Relaxed structures from a DFT study of CNH adsorbed on Ru(10-15)

They can include metastable forms and reference structures, such as a clean host or a free molecule. Learned potentials proposed many of the starting structures, and made any amorphous part.

A slab (CHNRu80), relaxed in rev-vdW-DF2 with the first 40 atoms held:
83
Lattice="12.5651 0 0 -1.1695 10.7792 0 0 0 22.5" pbc="T T F"
Ru 6.883 0.747 6
Ru 6.591 3.442 6
Ru 6.299 6.136 6
Ru 6.006 8.831 6
Ru 0.308 0.034 6.134
Ru 0.016 2.728 6.134
Ru -0.276 5.423 6.134
Ru -0.569 8.118 6.134
Ru 4.544 1.856 6.804
Ru 4.252 4.551 6.804
Ru 3.96 7.246 6.804
Ru 3.667 9.941 6.804
Ru 10.535 1.143 6.937
Ru 10.242 3.838 6.937
Ru 9.95 6.533 6.937
Ru 9.657 9.227 6.937
Ru 2.498 0.271 7.607
Ru 2.205 2.966 7.607
Ru 1.913 5.661 7.607
Ru 1.621 8.355 7.607
Ru 8.196 2.252 7.741
Ru 7.903 4.947 7.741
Ru 7.611 7.642 7.741
Ru 7.318 10.337 7.741
Ru 0.159 1.381 8.411
Ru -0.134 4.075 8.411
Ru -0.426 6.77 8.411
Ru -0.718 9.465 8.411
Ru 6.149 0.667 8.544
Ru 5.857 3.362 8.544
Ru 5.564 6.057 8.544
Ru 5.272 8.752 8.544
Ru 10.385 2.49 9.214
Ru 10.092 5.185 9.214
Ru 9.8 7.88 9.214
Ru 9.508 10.574 9.214
Ru 3.81 1.777 9.348
Ru 3.518 4.471 9.348
Ru 3.225 7.166 9.348
Ru 2.933 9.861 9.348
Ru 8.347 0.906 10.006
Ru 8.041 3.596 10.009
Ru 7.736 6.293 9.992
Ru 7.457 8.992 10.008
Ru 1.767 0.189 10.116
Ru 1.478 2.888 10.117
Ru 1.183 5.578 10.12
Ru 0.889 8.278 10.117
Ru 5.993 2.004 10.801
Ru 5.717 4.721 10.806
Ru 5.423 7.395 10.806
Ru 5.117 10.108 10.797
Ru 11.967 1.299 10.939
Ru 11.685 4.005 10.949
Ru 11.392 6.689 10.939
Ru 11.103 9.373 10.948
Ru 3.929 0.431 11.641
Ru 3.645 3.119 11.647
Ru 3.342 5.817 11.644
Ru 9.624 2.412 11.733
Ru 9.366 5.047 11.72
Ru 9.061 7.858 11.72
Ru 3.05 8.508 11.653
Ru 8.748 10.488 11.735
Ru 1.568 1.534 12.326
Ru 1.294 4.217 12.337
Ru 0.994 6.925 12.323
Ru 0.708 9.627 12.336
Ru 7.56 0.821 12.473
Ru 7.24 3.479 12.477
Ru 6.648 8.936 12.475
Ru 7.002 6.215 12.619
Ru 11.899 2.643 13.088
Ru 11.594 5.384 13.138
Ru 11.307 8.006 13.138
Ru 11.02 10.749 13.087
Ru 5.315 1.938 13.237
Ru 5.032 4.639 13.233
C 8.959 6.425 13.176
Ru 4.741 7.33 13.235
Ru 4.433 10.025 13.232
N 10.019 6.538 14.069
H 9.792 6.512 15.071

A slab (CHNRu80), relaxed in rev-vdW-DF2 with the first 40 atoms held:
83
Lattice="12.5651 0 0 -1.1695 10.7792 0 0 0 22.5" pbc="T T F"
Ru 6.883 0.747 6
Ru 6.591 3.442 6
Ru 6.299 6.136 6
Ru 6.006 8.831 6
Ru 0.308 0.034 6.134
Ru 0.016 2.728 6.134
Ru -0.276 5.423 6.134
Ru -0.569 8.118 6.134
Ru 4.544 1.856 6.804
Ru 4.252 4.551 6.804
Ru 3.96 7.246 6.804
Ru 3.667 9.941 6.804
Ru 10.535 1.143 6.937
Ru 10.242 3.838 6.937
Ru 9.95 6.533 6.937
Ru 9.657 9.227 6.937
Ru 2.498 0.271 7.607
Ru 2.205 2.966 7.607
Ru 1.913 5.661 7.607
Ru 1.621 8.355 7.607
Ru 8.196 2.252 7.741
Ru 7.903 4.947 7.741
Ru 7.611 7.642 7.741
Ru 7.318 10.337 7.741
Ru 0.159 1.381 8.411
Ru -0.134 4.075 8.411
Ru -0.426 6.77 8.411
Ru -0.718 9.465 8.411
Ru 6.149 0.667 8.544
Ru 5.857 3.362 8.544
Ru 5.564 6.057 8.544
Ru 5.272 8.752 8.544
Ru 10.385 2.49 9.214
Ru 10.092 5.185 9.214
Ru 9.8 7.88 9.214
Ru 9.508 10.574 9.214
Ru 3.81 1.777 9.348
Ru 3.518 4.471 9.348
Ru 3.225 7.166 9.348
Ru 2.933 9.861 9.348
Ru 8.351 0.908 10.009
Ru 8.05 3.599 10.018
Ru 7.766 6.297 10.008
Ru 7.473 8.99 10.007
Ru 1.77 0.197 10.128
Ru 1.452 2.884 10.107
Ru 1.187 5.577 10.128
Ru 0.896 8.276 10.118
Ru 5.993 2.001 10.803
Ru 5.697 4.723 10.805
Ru 5.417 7.4 10.795
Ru 5.125 10.105 10.795
Ru 11.977 1.302 10.927
Ru 11.683 3.992 10.926
Ru 11.383 6.688 10.935
Ru 11.088 9.385 10.938
Ru 3.684 3.127 11.55
Ru 3.932 0.409 11.641
Ru 3.346 5.832 11.642
Ru 9.322 5.108 11.75
Ru 9.052 7.803 11.737
Ru 3.051 8.51 11.651
Ru 8.755 10.483 11.744
Ru 9.602 2.405 11.773
Ru 0.989 6.923 12.328
Ru 0.7 9.619 12.329
Ru 1.593 1.509 12.421
Ru 1.294 4.258 12.422
Ru 7.561 0.823 12.475
Ru 7.245 3.51 12.478
Ru 6.979 6.212 12.472
Ru 6.673 8.906 12.468
Ru 11.765 2.64 13.078
Ru 11.598 5.339 13.074
Ru 11.314 8.045 13.079
Ru 11.018 10.749 13.079
Ru 4.741 7.331 13.224
Ru 4.446 10.026 13.224
Ru 5.304 1.951 13.286
C 2.673 3.016 13.317
Ru 5.012 4.622 13.287
N 3.72 3.131 14.21
H 3.51 3.107 15.218
